Relaxed structures: Pm-3m ZrRu(100) on Fm-3m TaC(100)

1 cell of ZrRu(100) on 1 of TaC(100), with [001] along [011]; the film is strained by −3.2% and −3.2% in the plane and +1.9% along its normal. The learned potential PET-MAD placed the film on the substrate, for up to three pairs of terminations. DFT then relaxed up to 6 Å on each side of the interface, with the rest of the substrate held and the rest of the film rigid, and the same atoms of each slab alone.

The interface (6 C, 4 Ru, 6 Ta and 4 Zr atoms), relaxed in r2SCAN+rVV10:
20
Lattice="3.1504 0 0 0 3.1504 0 0 0 38.4" pbc="T T F"
C 0.004 0.003 6.847
Ta 1.579 1.579 7.069
C 1.576 1.576 9.127
Ta 0 0 9.206
C 0 0 11.378
Ta 1.575 1.575 11.378
Ta 0 0.001 13.588
C 1.575 1.576 13.587
Ta 1.576 1.575 15.791
C 0.001 3.15 15.869
C 1.576 1.575 17.966
Ta 0.001 3.15 18.066
Ru 1.577 1.574 20.012
Zr 0.002 3.149 21.581
Ru 1.577 1.573 23.253
Zr 0.002 3.148 24.908
Ru 1.579 1.573 26.552
Zr 0.007 3.15 28.203
Ru 1.578 1.572 29.912
Zr 0.004 0.001 31.559

The strained slab of Pm-3m ZrRu(100) alone (4 Ru and 4 Zr atoms), relaxed in r2SCAN+rVV10:
8
Lattice="3.1504 0 0 0 3.1504 0 0 0 25.6" pbc="T T F"
Ru 1.582 1.57 7.081
Zr 0.007 3.145 8.479
Ru 1.582 1.57 10.193
Zr 0.007 3.145 11.813
Ru 1.582 1.57 13.472
Zr 0.01 3.147 15.123
Ru 1.582 1.569 16.831
Zr 0.008 3.148 18.478

The interface (6 C, 4 Ru, 6 Ta and 4 Zr atoms), relaxed in r2SCAN+rVV10:
20
Lattice="3.1504 0 0 0 3.1504 0 0 0 38.4" pbc="T T F"
C 0.004 0.003 6.777
Ta 1.579 1.579 6.999
Ta 0 0 9.136
C 1.576 1.576 9.057
C 0 0 11.308
Ta 1.575 1.575 11.308
Ta 3.15 0 13.542
C 1.575 1.575 13.51
Ta 1.576 1.575 15.741
C 0.001 3.15 15.739
Ta 0.001 3.149 17.839
C 1.576 1.574 18.033
Zr 1.578 1.573 20.308
Ru 0.004 3.148 21.973
Zr 1.58 1.572 23.609
Ru 0.005 3.147 25.267
Zr 1.581 1.571 26.933
Ru 0.004 3.143 28.521
Zr 1.579 1.564 30.281
Ru 0.003 3.139 31.614

The strained slab of Pm-3m ZrRu(100) alone (4 Ru and 4 Zr atoms), relaxed in r2SCAN+rVV10:
8
Lattice="3.1504 0 0 0 3.1504 0 0 0 25.6" pbc="T T F"
Zr 1.591 1.567 7.214
Ru 0.016 3.142 8.757
Zr 1.591 1.567 10.479
Ru 0.016 3.142 12.122
Zr 1.592 1.567 13.791
Ru 0.014 3.139 15.379
Zr 1.59 1.56 17.139
Ru 0.014 3.135 18.472
